Relaxed point defects in K2SnPbIBrCl4 (P-1)

Each is one defect in a periodic cell, named by the atoms that it adds and removes. Nearby atoms may have rearranged, and its site needn't be the most stable one. Unless it was free, the lattice is the bulk crystal's, which may come from another functional.

S in place of one Cl atom (Br6Cl23I6K12Pb6SSn6, charge -1), loosely relaxed in r2SCAN+rVV10:
60
Lattice="7.3279 7.8567 0.0002 7.1024 0.0224 11.5644 7.4907 -7.8185 -11.5696" pbc="T T T"
Cl 13.443 -1.442 -10.918
K 11.906 -3.164 -8.72
K 14.364 0.561 -8.669
I 8.643 -4.201 -8.615
Cl 12.441 -5.388 -6.636
Cl 12.539 2.391 -6.639
S 13.447 -1.447 -6.44
Pb 11.05 -7.763 -5.807
Sn 7.385 -3.914 -5.795
Sn 14.562 -3.589 -5.827
Pb 11.258 -0.144 -5.818
Cl 8.72 -6.258 -5.037
Cl 8.663 1.612 -5.046
Cl 9.593 -2.359 -4.929
K 7.808 -0.507 -2.962
K 15.024 -0.515 -3.044
K 10.243 -4.578 -2.857
I 6.16 -3.57 -2.925
I 13.502 -3.623 -2.857
Br 19.153 0.383 -2.888
K 10.258 3.232 -2.862
Br 11.81 0.327 -2.799
Br 4.566 0.359 -2.839
Cl 16.871 -2.282 -0.857
Cl 9.561 -2.308 -0.811
Cl 15.943 1.513 -0.774
Cl 9.581 5.536 -0.834
Cl 8.676 1.501 -0.724
Pb 14.626 -3.876 0.022
Sn 3.673 0.012 0.002
Sn 10.955 0.02 0.015
Sn 18.246 0.042 -0.028
Pb 7.321 3.937 -0.002
Pb 14.618 3.951 0.001
Cl 13.241 -1.462 0.743
Cl 12.343 -5.475 0.794
Cl 5.954 -1.47 0.767
Cl 5.059 2.331 0.827
Cl 12.351 2.359 0.824
Br 2.782 -0.317 2.81
Br 17.388 -0.275 2.775
K 11.657 -3.22 2.858
Br 10.075 -0.307 2.868
K 14.157 0.568 2.939
I 15.727 3.649 2.927
I 8.401 3.688 2.899
K 11.69 4.628 2.9
K 6.855 0.607 3.003
Cl 13.244 -1.529 5.017
Cl 12.307 2.354 4.954
Cl 13.182 6.396 5.07
Pb 10.826 -0.005 5.817
Sn 14.509 3.898 5.813
Cl 8.565 1.398 6.438
Cl 9.398 -2.387 6.637
Cl 9.467 5.569 6.604
K 7.551 -0.525 8.622
K 9.961 3.25 8.591
I 13.26 4.252 8.624
Cl 8.488 1.515 10.839

S in place of one Cl atom (Br6Cl23I6K12Pb6SSn6, charge +1), relaxed in r2SCAN+rVV10:
60
Lattice="7.3279 7.8567 0.0002 7.1024 0.0224 11.5644 7.4907 -7.8185 -11.5696" pbc="T T T"
Cl 13.499 -1.429 -10.842
K 11.726 -3.186 -8.89
I 8.454 -4.091 -8.755
K 14.467 0.52 -8.601
S 12.666 -5.313 -6.729
Cl 13.475 -1.792 -6.554
Cl 12.581 2.297 -6.604
Sn 14.502 -4.049 -5.821
Sn 7.377 -3.919 -5.779
Pb 11.063 -0.021 -5.749
Cl 8.755 -6.238 -5.15
Cl 8.837 1.514 -5.098
Cl 9.535 -2.311 -4.929
I 13.431 -3.604 -3.188
I 6.242 -3.672 -2.964
K 15.098 -0.454 -2.952
K 7.713 -0.474 -2.887
Br 4.451 0.285 -2.935
Br 11.859 0.334 -2.903
Br 19.166 0.407 -2.875
K 10.15 -4.548 -2.833
K 10.269 3.274 -2.818
Cl 16.808 -2.309 -0.867
Cl 9.552 -2.276 -0.792
Cl 16 1.512 -0.678
Cl 9.644 5.543 -0.731
Cl 8.684 1.521 -0.642
Pb 14.586 -3.888 -0.094
Sn 3.672 0.03 -0.022
Sn 10.981 0.026 -0.01
Sn 18.288 0.076 0.03
Pb 14.623 3.94 0.008
Pb 7.366 3.962 0.08
Cl 5.918 -1.491 0.627
Cl 13.234 -1.472 0.671
Cl 5.095 2.378 0.724
Cl 12.314 -5.524 0.779
Cl 12.349 2.384 0.835
Br 10.126 -0.3 2.786
Br 2.943 -0.186 2.85
Br 17.432 -0.2 2.821
K 6.898 0.511 2.772
K 11.697 -3.252 2.86
K 14.163 0.566 2.891
K 11.732 4.679 2.888
I 15.707 3.722 2.962
I 8.434 3.656 3.214
Cl 12.342 2.403 4.971
Cl 5.993 -1.475 5.11
Cl 13.092 -1.418 5.118
Pb 10.856 0.07 5.709
Pb 3.847 0.331 5.758
Sn 14.59 3.987 5.79
Cl 8.33 1.734 6.546
Cl 8.95 5.172 6.481
Cl 9.42 -2.318 6.602
K 7.597 -0.54 8.687
K 10.156 3.278 8.716
I 13.467 4.154 8.736
Cl 8.483 1.547 10.813

S in place of one Cl atom (Br6Cl23I6K12Pb6SSn6, atomic moments summing to 0.7 μB), loosely relaxed in r2SCAN+rVV10:
60
Lattice="7.3279 7.8567 0.0002 7.1024 0.0224 11.5644 7.4907 -7.8185 -11.5696" pbc="T T T"
Cl 13.455 -1.474 -10.875
K 11.838 -3.204 -8.752
I 8.57 -4.146 -8.677
K 14.393 0.571 -8.712
Cl 12.564 -5.36 -6.556
Cl 12.571 2.367 -6.627
S 13.47 -1.522 -6.512
Sn 14.562 -3.567 -5.876
Pb 11.024 -7.75 -5.81
Sn 7.348 -3.897 -5.796
Pb 11.229 -0.137 -5.771
Cl 8.699 -6.239 -5.056
Cl 8.749 1.6 -5.07
Cl 9.601 -2.325 -4.937
I 13.612 -3.719 -3.06
K 15.071 -0.488 -2.963
I 6.222 -3.618 -2.928
K 7.783 -0.475 -2.949
Br 4.516 0.326 -2.904
Br 11.844 0.295 -2.853
Br 19.066 0.341 -2.923
K 10.243 -4.547 -2.841
K 10.292 3.256 -2.847
Cl 9.549 -2.289 -0.786
Cl 16.839 -2.299 -0.837
Cl 9.629 5.597 -0.828
Cl 8.717 1.521 -0.703
Cl 15.986 1.52 -0.71
Pb 14.613 -3.883 0.006
Sn 3.67 0.01 -0.045
Sn 10.961 0.019 0.024
Sn 18.249 0.04 0.018
Pb 14.613 3.946 0.024
Pb 7.377 3.956 0.066
Cl 5.917 -1.491 0.732
Cl 12.312 -5.484 0.771
Cl 13.231 -1.489 0.752
Cl 5.153 2.359 0.836
Cl 12.349 2.363 0.853
Br 2.828 -0.296 2.799
Br 10.044 -0.296 2.812
Br 17.412 -0.247 2.788
K 11.612 -3.239 2.866
K 11.729 4.632 2.938
K 6.813 0.532 2.976
K 14.153 0.539 2.969
I 15.66 3.691 2.974
I 8.419 3.622 3.113
Cl 12.291 2.339 4.992
Cl 13.12 -1.51 5.076
Cl 13.17 6.405 5.176
Pb 10.761 0.057 5.772
Sn 14.531 3.894 5.86
Cl 8.492 1.627 6.438
Cl 9.351 5.491 6.535
Cl 9.355 -2.365 6.633
K 7.505 -0.466 8.563
K 10.052 3.272 8.643
I 13.369 4.201 8.747
Cl 8.475 1.52 10.829
